Relaxed structures from a DFT study of an adlayer of OH on Mo(111)

They can include metastable forms and reference structures, such as a clean host or a free molecule. Learned potentials proposed many of the starting structures, and made any amorphous part.

A slab (HMo84O), relaxed in rev-vdW-DF2 with the first 42 atoms held:
86
Lattice="11.7814 0 0 -5.8907 10.203 0 0 0 25" pbc="T T F"
Mo 9.257 0.486 6
Mo 1.683 1.943 6
Mo 5.891 3.401 6
Mo -1.683 4.859 6
Mo 2.525 6.316 6
Mo 6.732 7.774 6
Mo -0.841 9.231 6
Mo 6.732 0.972 6.909
Mo -0.841 2.429 6.909
Mo 3.366 3.887 6.909
Mo 7.574 5.344 6.909
Mo 0 6.802 6.909
Mo 4.208 8.26 6.909
Mo -3.366 9.717 6.909
Mo 0 0 7.818
Mo 4.208 1.458 7.818
Mo 8.415 2.915 7.818
Mo 0.842 4.373 7.818
Mo 5.049 5.83 7.818
Mo -2.525 7.288 7.818
Mo 1.683 8.745 7.818
Mo 9.257 0.486 8.727
Mo 1.683 1.943 8.727
Mo 5.891 3.401 8.727
Mo -1.683 4.859 8.727
Mo 2.525 6.316 8.727
Mo 6.732 7.774 8.727
Mo -0.841 9.231 8.727
Mo 6.732 0.972 9.636
Mo -0.841 2.429 9.636
Mo 3.366 3.887 9.636
Mo 7.574 5.344 9.636
Mo 0 6.802 9.636
Mo 4.208 8.26 9.636
Mo -3.366 9.717 9.636
Mo 0 0 10.545
Mo 4.208 1.458 10.545
Mo 8.415 2.915 10.545
Mo 0.842 4.373 10.545
Mo 5.049 5.83 10.545
Mo -2.525 7.288 10.545
Mo 1.683 8.745 10.545
Mo 9.258 0.487 11.465
Mo 1.685 1.943 11.468
Mo 5.891 3.4 11.468
Mo -1.684 4.861 11.464
Mo 2.525 6.316 11.464
Mo 6.732 7.777 11.466
Mo -0.845 9.236 11.465
Mo 6.729 0.969 12.395
Mo -0.84 2.422 12.396
Mo 3.363 3.879 12.401
Mo 7.578 5.346 12.401
Mo -0.007 6.797 12.397
Mo 4.207 8.256 12.397
Mo -3.375 9.726 12.38
Mo 0.009 0.001 13.303
Mo 4.19 1.447 13.305
Mo 8.408 2.916 13.287
Mo 0.839 4.375 13.291
Mo 5.049 5.822 13.294
Mo -2.536 7.305 13.294
Mo 1.679 8.736 13.289
Mo -0.863 9.227 14.245
Mo 9.254 0.481 14.287
Mo 1.68 1.923 14.302
Mo 5.876 3.391 14.287
Mo -1.688 4.852 14.274
Mo 2.522 6.317 14.283
Mo 6.738 7.783 14.264
Mo 6.722 0.954 15.013
Mo -0.851 2.436 15.02
Mo 3.355 3.884 15.027
Mo 7.59 5.362 15.026
Mo -0.031 6.802 15.022
Mo 4.211 8.246 15.02
Mo -3.374 9.708 15.107
Mo 8.406 2.91 15.735
Mo 0.835 4.372 15.74
Mo 5.038 5.823 15.74
Mo 1.676 8.746 15.736
Mo 11.684 0.024 15.755
Mo 4.245 1.506 15.765
Mo -2.525 7.28 15.801
O -2.979 8.892 17.086
H -3.742 8.796 17.687

A slab (HMo84O), relaxed in rev-vdW-DF2 with the first 42 atoms held:
86
Lattice="11.7814 0 0 -5.8907 10.203 0 0 0 25" pbc="T T F"
Mo 9.257 0.486 6
Mo 1.683 1.943 6
Mo 5.891 3.401 6
Mo -1.683 4.859 6
Mo 2.525 6.316 6
Mo 6.732 7.774 6
Mo -0.841 9.231 6
Mo 6.732 0.972 6.909
Mo -0.841 2.429 6.909
Mo 3.366 3.887 6.909
Mo 7.574 5.344 6.909
Mo 0 6.802 6.909
Mo 4.208 8.26 6.909
Mo -3.366 9.717 6.909
Mo 0 0 7.818
Mo 4.208 1.458 7.818
Mo 8.415 2.915 7.818
Mo 0.842 4.373 7.818
Mo 5.049 5.83 7.818
Mo -2.525 7.288 7.818
Mo 1.683 8.745 7.818
Mo 9.257 0.486 8.727
Mo 1.683 1.943 8.727
Mo 5.891 3.401 8.727
Mo -1.683 4.859 8.727
Mo 2.525 6.316 8.727
Mo 6.732 7.774 8.727
Mo -0.841 9.231 8.727
Mo 6.732 0.972 9.636
Mo -0.841 2.429 9.636
Mo 3.366 3.887 9.636
Mo 7.574 5.344 9.636
Mo 0 6.802 9.636
Mo 4.208 8.26 9.636
Mo -3.366 9.717 9.636
Mo 0 0 10.545
Mo 4.208 1.458 10.545
Mo 8.415 2.915 10.545
Mo 0.842 4.373 10.545
Mo 5.049 5.83 10.545
Mo -2.525 7.288 10.545
Mo 1.683 8.745 10.545
Mo 9.259 0.485 11.468
Mo 1.684 1.942 11.468
Mo 5.89 3.404 11.464
Mo -1.683 4.858 11.464
Mo 2.524 6.32 11.466
Mo 6.729 7.778 11.465
Mo -0.84 9.232 11.465
Mo 6.733 0.964 12.396
Mo -0.845 2.421 12.401
Mo 3.37 3.888 12.4
Mo 7.567 5.339 12.398
Mo 0 6.799 12.396
Mo 4.199 8.268 12.38
Mo -3.369 9.714 12.395
Mo 4.2 1.459 13.287
Mo 8.413 2.918 13.291
Mo 0.841 4.364 13.294
Mo 5.038 5.848 13.294
Mo -2.528 7.279 13.289
Mo 1.692 8.747 13.303
Mo 5.873 10.193 13.305
Mo 6.71 7.769 14.246
Mo 9.254 0.466 14.302
Mo 1.668 1.933 14.288
Mo 5.886 3.395 14.274
Mo -1.686 4.859 14.283
Mo 2.53 6.326 14.262
Mo -0.845 9.226 14.287
Mo 6.722 0.978 15.02
Mo -0.853 2.427 15.027
Mo 3.382 3.905 15.025
Mo 7.543 5.344 15.022
Mo 0.004 6.788 15.02
Mo -3.376 9.7 15.013
Mo 4.2 8.251 15.108
Mo 4.198 1.453 15.735
Mo 8.408 2.914 15.74
Mo 0.831 4.366 15.74
Mo -2.532 7.289 15.735
Mo 0.038 0.048 15.765
Mo 5.048 5.822 15.801
Mo 1.585 8.77 15.755
O 4.585 7.429 17.087
H 3.818 7.327 17.682

A slab (HMo84O), relaxed in rev-vdW-DF2 with the first 42 atoms held:
86
Lattice="11.7814 0 0 -5.8907 10.203 0 0 0 25" pbc="T T F"
Mo 9.257 0.486 6
Mo 1.683 1.943 6
Mo 5.891 3.401 6
Mo -1.683 4.859 6
Mo 2.525 6.316 6
Mo 6.732 7.774 6
Mo -0.841 9.231 6
Mo 6.732 0.972 6.909
Mo -0.841 2.429 6.909
Mo 3.366 3.887 6.909
Mo 7.574 5.344 6.909
Mo 0 6.802 6.909
Mo 4.208 8.26 6.909
Mo -3.366 9.717 6.909
Mo 0 0 7.818
Mo 4.208 1.458 7.818
Mo 8.415 2.915 7.818
Mo 0.842 4.373 7.818
Mo 5.049 5.83 7.818
Mo -2.525 7.288 7.818
Mo 1.683 8.745 7.818
Mo 9.257 0.486 8.727
Mo 1.683 1.943 8.727
Mo 5.891 3.401 8.727
Mo -1.683 4.859 8.727
Mo 2.525 6.316 8.727
Mo 6.732 7.774 8.727
Mo -0.841 9.231 8.727
Mo 6.732 0.972 9.636
Mo -0.841 2.429 9.636
Mo 3.366 3.887 9.636
Mo 7.574 5.344 9.636
Mo 0 6.802 9.636
Mo 4.208 8.26 9.636
Mo -3.366 9.717 9.636
Mo 0 0 10.545
Mo 4.208 1.458 10.545
Mo 8.415 2.915 10.545
Mo 0.842 4.373 10.545
Mo 5.049 5.83 10.545
Mo -2.525 7.288 10.545
Mo 1.683 8.745 10.545
Mo 9.262 0.493 11.462
Mo 1.683 1.943 11.467
Mo 5.891 3.401 11.469
Mo -1.68 4.861 11.468
Mo 2.529 6.308 11.461
Mo 6.731 7.775 11.467
Mo -0.851 9.232 11.46
Mo 6.73 0.963 12.399
Mo -0.843 2.424 12.405
Mo 3.363 3.88 12.406
Mo 7.571 5.339 12.406
Mo 0 6.798 12.4
Mo 4.203 8.254 12.399
Mo -3.368 9.713 12.404
Mo 1.676 8.74 13.21
Mo 4.208 1.453 13.292
Mo 8.404 2.909 13.292
Mo 0.834 4.376 13.292
Mo 5.042 5.834 13.291
Mo -2.523 7.284 13.293
Mo 5.882 10.198 13.292
Mo 9.226 0.452 14.277
Mo 1.675 1.94 14.297
Mo 5.878 3.407 14.298
Mo -1.7 4.845 14.297
Mo 2.503 6.35 14.282
Mo 6.737 7.771 14.293
Mo -0.81 9.219 14.28
Mo 6.734 0.939 15.024
Mo -0.856 2.414 15.02
Mo 3.353 3.89 15.02
Mo 7.565 5.342 15.029
Mo 0.016 6.823 15.028
Mo 4.175 8.262 15.024
Mo -3.361 9.714 15.019
Mo 4.197 1.454 15.737
Mo 8.402 2.909 15.735
Mo 0.832 4.364 15.736
Mo 5.04 5.829 15.736
Mo -2.535 7.284 15.738
Mo 5.885 10.199 15.737
Mo 1.669 8.739 15.922
O 1.779 8.885 17.811
H 2.229 9.507 18.404

A slab (H4Mo84O4), relaxed in rev-vdW-DF2 with the first 42 atoms held:
92
Lattice="11.7814 0 0 -5.8907 10.203 0 0 0 25" pbc="T T F"
Mo 9.257 0.486 6
Mo 1.683 1.943 6
Mo 5.891 3.401 6
Mo -1.683 4.859 6
Mo 2.525 6.316 6
Mo 6.732 7.774 6
Mo -0.841 9.231 6
Mo 6.732 0.972 6.909
Mo -0.841 2.429 6.909
Mo 3.366 3.887 6.909
Mo 7.574 5.344 6.909
Mo 0 6.802 6.909
Mo 4.208 8.26 6.909
Mo -3.366 9.717 6.909
Mo 0 0 7.818
Mo 4.208 1.458 7.818
Mo 8.415 2.915 7.818
Mo 0.842 4.373 7.818
Mo 5.049 5.83 7.818
Mo -2.525 7.288 7.818
Mo 1.683 8.745 7.818
Mo 9.257 0.486 8.727
Mo 1.683 1.943 8.727
Mo 5.891 3.401 8.727
Mo -1.683 4.859 8.727
Mo 2.525 6.316 8.727
Mo 6.732 7.774 8.727
Mo -0.841 9.231 8.727
Mo 6.732 0.972 9.636
Mo -0.841 2.429 9.636
Mo 3.366 3.887 9.636
Mo 7.574 5.344 9.636
Mo 0 6.802 9.636
Mo 4.208 8.26 9.636
Mo -3.366 9.717 9.636
Mo 0 0 10.545
Mo 4.208 1.458 10.545
Mo 8.415 2.915 10.545
Mo 0.842 4.373 10.545
Mo 5.049 5.83 10.545
Mo -2.525 7.288 10.545
Mo 1.683 8.745 10.545
Mo 9.249 0.486 11.458
Mo 1.69 1.949 11.467
Mo 5.884 3.398 11.476
Mo -1.685 4.861 11.453
Mo 2.523 6.313 11.476
Mo 6.738 7.759 11.464
Mo -0.844 9.238 11.472
Mo -0.832 2.414 12.323
Mo 6.724 0.983 12.407
Mo 3.356 3.877 12.426
Mo 7.56 5.342 12.382
Mo 0.012 6.808 12.357
Mo 4.215 8.25 12.391
Mo -3.379 9.7 12.378
Mo -5.875 10.188 13.232
Mo 4.181 1.442 13.334
Mo 8.431 2.903 13.309
Mo 0.812 4.374 13.34
Mo 5.033 5.817 13.318
Mo -2.525 7.312 13.318
Mo 1.682 8.752 13.309
Mo -1.711 4.878 14.104
Mo 9.283 0.471 14.213
Mo 1.662 1.924 14.224
Mo -0.857 9.238 14.223
Mo 5.889 3.393 14.263
Mo 2.495 6.295 14.27
Mo 6.725 7.799 14.275
Mo 6.731 1.021 15.047
Mo -0.822 2.355 14.984
Mo 7.593 5.335 15.015
Mo 0.033 6.844 15.033
Mo 4.226 8.276 15.034
Mo 3.308 3.857 15.074
Mo -3.406 9.692 15.129
Mo 5.034 5.804 15.744
Mo 1.725 8.81 15.745
Mo 4.178 1.464 15.822
Mo 8.522 2.97 15.787
Mo 0.542 4.399 15.84
Mo -2.475 7.135 15.801
Mo 5.842 10.17 15.899
O -1.146 3.144 16.93
O -0.749 6.156 16.925
O 3.088 0.176 17.076
H 2.319 0.483 17.605
H -0.858 2.45 17.567
H -0.38 6.599 17.713
O 0.149 0.516 17.788
H 5.661 10.15 18.483

A slab (H4Mo84O4), relaxed in rev-vdW-DF2 with the first 42 atoms held:
92
Lattice="11.7814 0 0 -5.8907 10.203 0 0 0 25" pbc="T T F"
Mo 9.257 0.486 6
Mo 1.683 1.943 6
Mo 5.891 3.401 6
Mo -1.683 4.859 6
Mo 2.525 6.316 6
Mo 6.732 7.774 6
Mo -0.841 9.231 6
Mo 6.732 0.972 6.909
Mo -0.841 2.429 6.909
Mo 3.366 3.887 6.909
Mo 7.574 5.344 6.909
Mo 0 6.802 6.909
Mo 4.208 8.26 6.909
Mo -3.366 9.717 6.909
Mo 0 0 7.818
Mo 4.208 1.458 7.818
Mo 8.415 2.915 7.818
Mo 0.842 4.373 7.818
Mo 5.049 5.83 7.818
Mo -2.525 7.288 7.818
Mo 1.683 8.745 7.818
Mo 9.257 0.486 8.727
Mo 1.683 1.943 8.727
Mo 5.891 3.401 8.727
Mo -1.683 4.859 8.727
Mo 2.525 6.316 8.727
Mo 6.732 7.774 8.727
Mo -0.841 9.231 8.727
Mo 6.732 0.972 9.636
Mo -0.841 2.429 9.636
Mo 3.366 3.887 9.636
Mo 7.574 5.344 9.636
Mo 0 6.802 9.636
Mo 4.208 8.26 9.636
Mo -3.366 9.717 9.636
Mo 0 0 10.545
Mo 4.208 1.458 10.545
Mo 8.415 2.915 10.545
Mo 0.842 4.373 10.545
Mo 5.049 5.83 10.545
Mo -2.525 7.288 10.545
Mo 1.683 8.745 10.545
Mo 9.246 0.486 11.464
Mo 1.683 1.946 11.462
Mo 5.892 3.399 11.467
Mo -1.68 4.856 11.47
Mo 2.525 6.315 11.469
Mo 6.734 7.769 11.46
Mo -0.843 9.229 11.467
Mo 6.727 0.971 12.394
Mo -0.853 2.413 12.359
Mo 3.362 3.88 12.398
Mo 7.576 5.349 12.39
Mo 0.016 6.788 12.373
Mo 4.206 8.26 12.391
Mo -3.383 9.696 12.36
Mo 11.776 0.003 13.254
Mo 4.185 1.438 13.307
Mo 8.424 2.908 13.312
Mo 0.828 4.367 13.314
Mo 5.043 5.828 13.303
Mo -2.517 7.305 13.307
Mo 1.673 8.729 13.316
Mo 1.652 1.918 14.191
Mo 5.896 3.399 14.242
Mo -1.681 4.87 14.203
Mo -0.852 9.217 14.195
Mo 9.277 0.478 14.255
Mo 2.507 6.312 14.262
Mo 6.709 7.804 14.253
Mo 6.703 0.978 15.018
Mo 3.354 3.859 15.026
Mo 7.591 5.376 15.018
Mo 4.215 8.277 15.038
Mo -0.847 2.407 15.084
Mo 0.01 6.776 15.104
Mo -3.406 9.707 15.085
Mo 5.047 5.813 15.738
Mo 4.187 1.443 15.795
Mo 8.352 2.92 15.757
Mo 0.857 4.3 15.805
Mo -2.535 7.249 15.805
Mo 1.704 8.786 15.757
Mo 5.838 10.16 15.886
O 3.121 0.13 17.032
O -0.323 3.122 17.055
O -0.9 6.941 17.076
H 2.331 0.4 17.561
H 0.028 2.357 17.579
H -0.897 6.163 17.664
O 0.41 0.511 17.756
H 0.016 0.03 18.506

A slab (H4Mo84O4), relaxed in rev-vdW-DF2 with the first 42 atoms held:
92
Lattice="11.7814 0 0 -5.8907 10.203 0 0 0 25" pbc="T T F"
Mo 9.257 0.486 6
Mo 1.683 1.943 6
Mo 5.891 3.401 6
Mo -1.683 4.859 6
Mo 2.525 6.316 6
Mo 6.732 7.774 6
Mo -0.841 9.231 6
Mo 6.732 0.972 6.909
Mo -0.841 2.429 6.909
Mo 3.366 3.887 6.909
Mo 7.574 5.344 6.909
Mo 0 6.802 6.909
Mo 4.208 8.26 6.909
Mo -3.366 9.717 6.909
Mo 0 0 7.818
Mo 4.208 1.458 7.818
Mo 8.415 2.915 7.818
Mo 0.842 4.373 7.818
Mo 5.049 5.83 7.818
Mo -2.525 7.288 7.818
Mo 1.683 8.745 7.818
Mo 9.257 0.486 8.727
Mo 1.683 1.943 8.727
Mo 5.891 3.401 8.727
Mo -1.683 4.859 8.727
Mo 2.525 6.316 8.727
Mo 6.732 7.774 8.727
Mo -0.841 9.231 8.727
Mo 6.732 0.972 9.636
Mo -0.841 2.429 9.636
Mo 3.366 3.887 9.636
Mo 7.574 5.344 9.636
Mo 0 6.802 9.636
Mo 4.208 8.26 9.636
Mo -3.366 9.717 9.636
Mo 0 0 10.545
Mo 4.208 1.458 10.545
Mo 8.415 2.915 10.545
Mo 0.842 4.373 10.545
Mo 5.049 5.83 10.545
Mo -2.525 7.288 10.545
Mo 1.683 8.745 10.545
Mo -1.684 4.858 11.445
Mo 9.259 0.49 11.474
Mo 1.687 1.943 11.48
Mo 5.888 3.388 11.467
Mo 2.508 6.317 11.463
Mo 6.742 7.777 11.462
Mo -0.839 9.237 11.475
Mo 7.554 5.337 12.315
Mo 0.01 6.815 12.346
Mo 6.737 0.982 12.42
Mo -0.829 2.412 12.351
Mo 3.354 3.89 12.417
Mo 4.207 8.248 12.389
Mo -3.358 9.699 12.42
Mo 5.038 5.815 13.225
Mo 4.198 1.463 13.339
Mo 8.423 2.93 13.326
Mo 0.827 4.371 13.337
Mo -2.524 7.266 13.325
Mo 1.678 8.761 13.31
Mo -5.883 10.193 13.311
Mo -1.681 4.855 14.067
Mo 5.871 3.414 14.247
Mo 6.71 7.734 14.232
Mo 9.247 0.51 14.258
Mo 1.675 1.945 14.271
Mo 2.531 6.307 14.261
Mo -0.86 9.227 14.266
Mo -0.836 2.38 15.03
Mo 7.504 5.346 14.983
Mo 0.013 6.839 15.018
Mo 4.21 8.218 15.02
Mo 6.758 1.034 15.069
Mo 3.329 3.93 15.083
Mo -3.36 9.641 15.064
Mo 1.723 8.822 15.748
Mo 4.206 1.449 15.761
Mo 8.546 3.111 15.839
Mo 0.598 4.427 15.84
Mo -2.484 7.054 15.837
Mo 5.92 10.111 15.75
Mo 5.013 5.792 15.909
O -1.157 3.272 16.938
O 8.28 5.209 16.933
O -0.627 6.176 16.943
H 7.497 5.358 17.523
H -0.962 2.689 17.695
H -0.239 6.661 17.695
O 5.559 5.618 17.785
H 5.223 4.867 18.307

A slab (H4Mo84O4), relaxed in rev-vdW-DF2 with the first 42 atoms held:
92
Lattice="11.7814 0 0 -5.8907 10.203 0 0 0 25" pbc="T T F"
Mo 9.257 0.486 6
Mo 1.683 1.943 6
Mo 5.891 3.401 6
Mo -1.683 4.859 6
Mo 2.525 6.316 6
Mo 6.732 7.774 6
Mo -0.841 9.231 6
Mo 6.732 0.972 6.909
Mo -0.841 2.429 6.909
Mo 3.366 3.887 6.909
Mo 7.574 5.344 6.909
Mo 0 6.802 6.909
Mo 4.208 8.26 6.909
Mo -3.366 9.717 6.909
Mo 0 0 7.818
Mo 4.208 1.458 7.818
Mo 8.415 2.915 7.818
Mo 0.842 4.373 7.818
Mo 5.049 5.83 7.818
Mo -2.525 7.288 7.818
Mo 1.683 8.745 7.818
Mo 9.257 0.486 8.727
Mo 1.683 1.943 8.727
Mo 5.891 3.401 8.727
Mo -1.683 4.859 8.727
Mo 2.525 6.316 8.727
Mo 6.732 7.774 8.727
Mo -0.841 9.231 8.727
Mo 6.732 0.972 9.636
Mo -0.841 2.429 9.636
Mo 3.366 3.887 9.636
Mo 7.574 5.344 9.636
Mo 0 6.802 9.636
Mo 4.208 8.26 9.636
Mo -3.366 9.717 9.636
Mo 0 0 10.545
Mo 4.208 1.458 10.545
Mo 8.415 2.915 10.545
Mo 0.842 4.373 10.545
Mo 5.049 5.83 10.545
Mo -2.525 7.288 10.545
Mo 1.683 8.745 10.545
Mo 9.265 0.479 11.467
Mo 1.682 1.937 11.478
Mo 5.887 3.401 11.453
Mo -1.687 4.862 11.464
Mo 2.529 6.312 11.466
Mo 6.735 7.784 11.473
Mo -0.849 9.241 11.47
Mo 6.729 0.945 12.343
Mo -0.845 2.418 12.393
Mo 3.341 3.878 12.354
Mo 7.583 5.358 12.377
Mo -0.006 6.807 12.393
Mo 4.229 8.246 12.382
Mo -3.369 9.739 12.401
Mo 4.202 1.466 13.344
Mo 8.394 2.899 13.302
Mo 0.821 4.369 13.304
Mo 5.038 5.83 13.318
Mo -2.537 7.316 13.315
Mo 1.704 8.73 13.298
Mo -5.874 10.188 13.35
Mo 5.88 3.409 14.091
Mo 9.263 0.465 14.207
Mo -1.702 4.847 14.239
Mo 2.526 6.319 14.225
Mo -0.867 9.247 14.236
Mo 1.689 1.915 14.289
Mo 6.722 7.787 14.263
Mo 6.739 0.891 15.007
Mo -0.901 2.428 15.036
Mo 3.293 3.897 15.025
Mo 7.584 5.338 15.017
Mo -0.019 6.82 15.023
Mo 4.227 8.212 15.113
Mo -3.324 9.752 15.161
Mo 0.749 4.367 15.746
Mo 11.73 0.072 15.792
Mo 8.288 2.914 15.772
Mo 5.093 5.658 15.792
Mo -2.518 7.282 15.805
Mo 1.687 8.692 15.797
Mo 4.408 1.683 15.857
O 6.56 1.87 16.922
O 4.318 3.823 16.931
O 3.339 8.547 17.093
O -3.006 8.856 17.122
H 6.764 1.296 17.684
H 3.731 3.946 17.702
H 3.388 7.788 17.703
H -3.803 8.721 17.669

A slab (H7Mo84O7), relaxed in rev-vdW-DF2 with the first 42 atoms held:
98
Lattice="11.7814 0 0 -5.8907 10.203 0 0 0 25" pbc="T T F"
Mo 9.257 0.486 6
Mo 1.683 1.943 6
Mo 5.891 3.401 6
Mo -1.683 4.859 6
Mo 2.525 6.316 6
Mo 6.732 7.774 6
Mo -0.841 9.231 6
Mo 6.732 0.972 6.909
Mo -0.841 2.429 6.909
Mo 3.366 3.887 6.909
Mo 7.574 5.344 6.909
Mo 0 6.802 6.909
Mo 4.208 8.26 6.909
Mo -3.366 9.717 6.909
Mo 0 0 7.818
Mo 4.208 1.458 7.818
Mo 8.415 2.915 7.818
Mo 0.842 4.373 7.818
Mo 5.049 5.83 7.818
Mo -2.525 7.288 7.818
Mo 1.683 8.745 7.818
Mo 9.257 0.486 8.727
Mo 1.683 1.943 8.727
Mo 5.891 3.401 8.727
Mo -1.683 4.859 8.727
Mo 2.525 6.316 8.727
Mo 6.732 7.774 8.727
Mo -0.841 9.231 8.727
Mo 6.732 0.972 9.636
Mo -0.841 2.429 9.636
Mo 3.366 3.887 9.636
Mo 7.574 5.344 9.636
Mo 0 6.802 9.636
Mo 4.208 8.26 9.636
Mo -3.366 9.717 9.636
Mo 0 0 10.545
Mo 4.208 1.458 10.545
Mo 8.415 2.915 10.545
Mo 0.842 4.373 10.545
Mo 5.049 5.83 10.545
Mo -2.525 7.288 10.545
Mo 1.683 8.745 10.545
Mo 9.245 0.491 11.46
Mo 1.693 1.944 11.468
Mo 5.879 3.392 11.474
Mo -1.684 4.859 11.451
Mo 2.515 6.314 11.469
Mo 6.74 7.76 11.462
Mo -0.845 9.24 11.48
Mo -0.836 2.406 12.319
Mo 7.544 5.345 12.345
Mo 6.72 0.999 12.393
Mo 3.349 3.86 12.39
Mo 0.016 6.817 12.352
Mo 4.213 8.248 12.384
Mo -3.37 9.694 12.381
Mo -5.875 10.177 13.247
Mo 8.413 2.914 13.328
Mo 0.826 4.362 13.339
Mo 5.015 5.806 13.31
Mo -2.525 7.286 13.34
Mo 1.681 8.78 13.313
Mo 4.192 1.446 13.357
Mo -1.697 4.86 14.06
Mo 9.268 0.482 14.194
Mo 1.676 1.913 14.211
Mo 5.882 3.388 14.236
Mo 2.506 6.291 14.209
Mo 6.732 7.788 14.236
Mo -0.854 9.248 14.215
Mo -0.839 2.349 14.982
Mo 7.513 5.356 15.013
Mo 0.061 6.857 15.025
Mo 4.215 8.251 15.033
Mo 6.757 1.044 15.133
Mo 3.297 3.859 15.133
Mo -3.376 9.651 15.148
Mo 4.138 1.445 15.842
Mo 8.575 3.082 15.837
Mo 0.542 4.389 15.833
Mo 4.97 5.836 15.793
Mo -2.46 7.043 15.837
Mo 1.703 8.781 15.796
Mo 5.841 10.163 15.876
O -1.057 3.127 16.941
O 8.391 5.108 16.948
O -0.624 6.111 16.917
O 7.097 0.15 17.104
O 3.07 0.18 17.114
O 3.983 4.522 17.11
H -0.755 2.406 17.544
H 2.275 0.478 17.612
H 6.313 0.043 17.674
H 3.274 4.907 17.657
H 7.768 5.204 17.694
H -0.237 6.546 17.7
O 0.176 0.542 17.771
H 5.67 10.178 18.457

A slab (H7Mo84O7), relaxed in rev-vdW-DF2 with the first 42 atoms held:
98
Lattice="11.7814 0 0 -5.8907 10.203 0 0 0 25" pbc="T T F"
Mo 9.257 0.486 6
Mo 1.683 1.943 6
Mo 5.891 3.401 6
Mo -1.683 4.859 6
Mo 2.525 6.316 6
Mo 6.732 7.774 6
Mo -0.841 9.231 6
Mo 6.732 0.972 6.909
Mo -0.841 2.429 6.909
Mo 3.366 3.887 6.909
Mo 7.574 5.344 6.909
Mo 0 6.802 6.909
Mo 4.208 8.26 6.909
Mo -3.366 9.717 6.909
Mo 0 0 7.818
Mo 4.208 1.458 7.818
Mo 8.415 2.915 7.818
Mo 0.842 4.373 7.818
Mo 5.049 5.83 7.818
Mo -2.525 7.288 7.818
Mo 1.683 8.745 7.818
Mo 9.257 0.486 8.727
Mo 1.683 1.943 8.727
Mo 5.891 3.401 8.727
Mo -1.683 4.859 8.727
Mo 2.525 6.316 8.727
Mo 6.732 7.774 8.727
Mo -0.841 9.231 8.727
Mo 6.732 0.972 9.636
Mo -0.841 2.429 9.636
Mo 3.366 3.887 9.636
Mo 7.574 5.344 9.636
Mo 0 6.802 9.636
Mo 4.208 8.26 9.636
Mo -3.366 9.717 9.636
Mo 0 0 10.545
Mo 4.208 1.458 10.545
Mo 8.415 2.915 10.545
Mo 0.842 4.373 10.545
Mo 5.049 5.83 10.545
Mo -2.525 7.288 10.545
Mo 1.683 8.745 10.545
Mo 9.245 0.492 11.46
Mo 1.693 1.944 11.469
Mo 5.88 3.393 11.475
Mo -1.685 4.859 11.451
Mo 2.516 6.312 11.469
Mo 6.738 7.761 11.461
Mo -0.844 9.24 11.479
Mo -0.836 2.406 12.321
Mo 7.544 5.348 12.345
Mo 0.015 6.814 12.347
Mo 6.722 1 12.391
Mo 3.35 3.858 12.392
Mo 4.212 8.248 12.384
Mo -3.371 9.696 12.38
Mo 8.414 2.915 13.33
Mo 0.829 4.358 13.34
Mo 5.013 5.806 13.312
Mo -2.528 7.288 13.336
Mo 1.679 8.777 13.311
Mo -5.877 10.177 13.25
Mo 4.194 1.444 13.36
Mo -1.696 4.862 14.058
Mo 9.266 0.483 14.197
Mo 1.68 1.913 14.216
Mo 5.885 3.388 14.236
Mo 2.507 6.289 14.21
Mo 6.728 7.79 14.238
Mo -0.856 9.244 14.207
Mo -0.838 2.351 14.986
Mo 7.511 5.363 15.013
Mo 0.057 6.846 15.016
Mo 4.206 8.255 15.037
Mo 6.761 1.042 15.128
Mo 3.303 3.85 15.137
Mo -3.377 9.653 15.149
Mo 8.58 3.096 15.836
Mo 0.545 4.392 15.835
Mo 4.969 5.837 15.795
Mo -2.46 7.052 15.832
Mo 1.705 8.778 15.791
Mo 4.16 1.429 15.852
Mo 5.838 10.164 15.878
O -1.045 3.134 16.947
O 8.389 5.096 16.949
O -0.631 6.144 16.919
O 6.962 0.095 17.094
O 3.05 0.179 17.105
O 3.981 4.527 17.112
H -0.735 2.412 17.545
H 2.256 0.493 17.594
H 7.632 0.503 17.673
H 3.271 4.915 17.656
H 7.767 5.186 17.695
H -0.242 6.602 17.689
O 0.165 0.558 17.773
H 5.714 10.172 18.47
